Relaxed structures: Pnnm CuSe2(001) on Pbcn MgTe2O5(010)

3 cells of CuSe2(001) on 2 of MgTe2O5(010), with [010] along [001]; the film is strained by −3.9% and −4.1% in the plane and +4.9% along its normal. The learned potential PET-MAD placed the film on the substrate, for up to three pairs of terminations. DFT then relaxed up to 6 Å on each side of the interface, with the rest of the substrate held and the rest of the film rigid, and the same atoms of each slab alone.

The interface (21 Cu, 16 Mg, 80 O, 42 Se and 32 Te atoms), relaxed in r2SCAN+rVV10:
191
Lattice="5.9394 0 0 0 14.4342 0 0 0 48" pbc="T T F"
O 0.073 1.145 6.964
O 1.482 3.613 7.015
O 2.891 6.09 6.968
O 0.073 8.362 6.964
O 1.482 10.83 7.015
O 2.891 13.307 6.968
Mg 4.453 0.008 7.319
Mg 4.453 7.225 7.319
Te 0.037 2.694 7.981
Te 2.926 4.534 7.974
Te 0.037 9.911 7.981
Te 2.926 11.751 7.974
O 3.909 1.411 8.588
O 4.997 5.818 8.583
O 3.909 8.628 8.588
O 4.997 13.036 8.583
O 1.053 2.221 9.514
O 1.913 4.995 9.514
O 1.053 9.438 9.514
O 1.913 12.212 9.514
Te 2.944 0.961 10.13
Te 0.027 6.255 10.127
Te 2.944 8.178 10.13
Te 0.027 13.472 10.127
O 4.457 0.005 11.056
O 3.236 2.546 11.067
Mg 1.484 3.606 11.121
O 5.671 4.669 11.063
O 4.457 7.222 11.056
O 3.236 9.764 11.067
Mg 1.484 10.823 11.121
O 5.671 11.886 11.063
O 1.485 0 12.407
Mg 4.455 3.609 12.354
O 1.485 7.217 12.407
Mg 4.455 10.826 12.354
O 0.295 2.534 12.454
O 2.674 4.683 12.454
O 0.295 9.751 12.454
O 2.674 11.9 12.454
Te 0.035 0.96 13.397
Te 2.935 6.257 13.397
Te 0.035 8.177 13.397
Te 2.935 13.474 13.397
O 4.059 2.232 13.922
O 4.85 4.985 13.922
O 4.059 9.449 13.922
O 4.85 12.202 13.922
O 1.09 1.376 14.884
O 1.88 5.841 14.884
O 1.09 8.594 14.884
O 1.88 13.058 14.884
Te 3.004 2.648 15.409
Te 5.905 4.569 15.409
Te 3.004 9.865 15.409
Te 5.905 11.786 15.409
O 3.265 1.075 16.352
O 4.455 3.609 16.399
O 5.644 6.142 16.352
O 3.265 8.292 16.352
O 4.455 10.826 16.399
O 5.644 13.359 16.352
Mg 1.485 0 16.452
Mg 1.485 7.217 16.452
Mg 4.455 0 17.648
Mg 4.455 7.217 17.648
O 0.295 1.075 17.747
O 1.485 3.609 17.7
O 2.674 6.142 17.747
O 0.295 8.292 17.747
O 1.485 10.826 17.7
O 2.674 13.359 17.747
Te 0.035 2.648 18.69
Te 2.935 4.569 18.69
Te 0.035 9.865 18.69
Te 2.935 11.786 18.69
O 4.059 1.376 19.215
O 4.85 5.841 19.215
O 4.059 8.594 19.215
O 4.85 13.058 19.215
O 1.09 2.232 20.177
O 1.88 4.985 20.177
O 1.09 9.449 20.177
O 1.88 12.202 20.177
Te 3.004 0.96 20.702
Te 5.905 6.257 20.702
Te 3.004 8.177 20.702
Te 5.905 13.474 20.702
O 3.265 2.534 21.645
O 5.644 4.683 21.645
O 3.265 9.751 21.645
O 5.644 11.9 21.645
O 4.455 0 21.692
Mg 1.485 3.609 21.745
O 4.455 7.217 21.692
Mg 1.485 10.826 21.745
Mg 4.445 10.807 22.937
O 0.268 2.531 23.024
Mg 4.453 3.603 22.988
O 0.277 9.737 23.022
O 2.674 11.904 23.016
O 1.451 14.422 23.036
O 2.68 4.673 23.087
O 1.449 7.173 23.07
Te 3.019 13.482 23.932
Te 0.02 0.973 23.997
Te 3.008 6.254 24.008
Te 0.056 8.195 24.024
O 4.877 12.199 24.398
O 4.06 2.297 24.635
O 4.855 4.988 24.571
O 4.034 9.54 24.627
O 1.097 1.451 25.462
O 1.163 8.687 25.458
O 2.121 13.04 25.502
O 2.098 5.868 25.596
Te 5.858 11.884 25.972
Te 2.928 2.704 26.079
Te 3.008 10.066 26.099
Te 5.801 4.716 26.183
O 5.66 13.588 26.61
Mg 1.545 0.015 26.814
O 5.654 6.444 26.806
Mg 1.548 7.326 26.858
O 4.401 11.099 27.028
O 3.172 1.165 27.071
O 4.298 3.832 27.163
O 3.256 8.534 27.162
Se 0.336 9.446 29.002
Se 1.895 12.587 29.032
Cu 4.006 8.539 29.075
Se 1.825 2.877 29.207
Cu 4.082 3.788 29.219
Se 0.359 14.377 29.334
Se 0.389 4.674 29.391
Se 1.777 7.65 29.504
Cu 4.08 13.451 29.472
Cu 1.09 10.96 30.929
Se 4.781 2.31 31.15
Se 3.349 5.254 31.131
Se 4.72 7.121 31.078
Se 3.33 10.062 31.054
Cu 1.107 1.376 31.169
Se 4.803 11.86 31.18
Se 3.363 0.479 31.273
Cu 1.036 6.142 31.284
Cu 4.038 8.588 33.032
Se 1.784 2.839 33.108
Cu 4.047 3.775 33.064
Se 0.371 9.498 33.071
Se 1.797 12.44 33.065
Cu 4.07 13.359 33.113
Se 0.372 4.687 33.18
Se 1.776 7.653 33.183
Se 0.395 14.285 33.156
Se 3.346 0.437 35.051
Cu 1.081 1.35 35.052
Se 4.762 2.272 35.052
Se 3.346 5.248 35.051
Cu 1.081 6.161 35.052
Se 4.762 7.083 35.052
Se 3.346 10.06 35.051
Cu 1.081 10.973 35.052
Se 4.762 11.895 35.052
Se 1.786 2.834 37.03
Cu 4.052 3.763 36.974
Se 0.379 4.685 37.028
Se 1.786 7.646 37.03
Cu 4.052 8.574 36.974
Se 0.379 9.496 37.028
Se 1.786 12.457 37.03
Cu 4.052 13.386 36.974
Se 0.379 14.308 37.028
Se 3.293 0.466 38.887
Se 4.806 2.245 38.89
Se 3.293 5.277 38.887
Se 4.806 7.057 38.89
Se 3.293 10.088 38.887
Se 4.806 11.868 38.89
Cu 1.076 1.351 39.115
Cu 1.076 6.162 39.115
Cu 1.076 10.974 39.115
Cu 4.045 3.76 40.541
Cu 4.045 8.572 40.541
Cu 4.045 13.383 40.541
Se 1.863 2.889 41.039
Se 0.293 4.627 41.044
Se 1.863 7.701 41.039
Se 0.293 9.438 41.044
Se 1.863 12.512 41.039
Se 0.293 14.249 41.044

The strained slab of Pnnm CuSe2(001) alone (21 Cu and 42 Se atoms), relaxed in r2SCAN+rVV10:
63
Lattice="5.9394 0 0 0 14.4342 0 0 0 25.6" pbc="T T F"
Se 1.853 2.874 6.817
Se 0.297 4.621 6.814
Se 1.853 7.686 6.816
Se 0.296 9.433 6.816
Se 1.854 12.495 6.817
Se 0.296 14.242 6.815
Cu 4.045 3.747 7.271
Cu 4.045 8.558 7.271
Cu 4.045 13.369 7.271
Cu 1.076 1.341 8.752
Cu 1.076 6.152 8.753
Cu 1.075 10.962 8.755
Se 3.297 0.447 8.96
Se 4.794 2.234 8.96
Se 3.298 5.258 8.959
Se 4.794 7.046 8.959
Se 3.297 10.069 8.96
Se 4.793 11.857 8.96
Se 1.779 2.819 10.845
Se 0.377 4.672 10.845
Se 1.779 7.63 10.844
Se 0.378 9.482 10.844
Se 1.779 12.442 10.846
Se 0.378 14.294 10.844
Cu 4.047 3.747 10.853
Cu 4.048 8.557 10.853
Cu 4.048 13.369 10.853
Se 3.342 0.422 12.803
Cu 1.077 1.336 12.804
Se 4.758 2.258 12.804
Se 3.342 5.234 12.803
Cu 1.077 6.147 12.804
Se 4.758 7.069 12.804
Se 3.342 10.045 12.803
Cu 1.077 10.958 12.804
Se 4.758 11.88 12.804
Cu 4.048 3.748 14.726
Cu 4.048 8.56 14.726
Cu 4.048 13.371 14.726
Se 1.782 2.82 14.781
Se 0.375 4.67 14.78
Se 1.782 7.631 14.781
Se 0.375 9.482 14.78
Se 1.782 12.443 14.781
Se 0.375 14.293 14.78
Se 3.289 0.451 16.639
Se 4.802 2.231 16.642
Se 3.289 5.263 16.639
Se 4.802 7.042 16.642
Se 3.289 10.074 16.639
Se 4.802 11.854 16.642
Cu 1.072 1.337 16.867
Cu 1.072 6.148 16.867
Cu 1.072 10.959 16.867
Cu 4.04 3.746 18.293
Cu 4.04 8.557 18.293
Cu 4.04 13.369 18.293
Se 1.858 2.875 18.791
Se 0.289 4.612 18.795
Se 1.858 7.686 18.791
Se 0.289 9.424 18.795
Se 1.858 12.498 18.791
Se 0.289 14.235 18.795
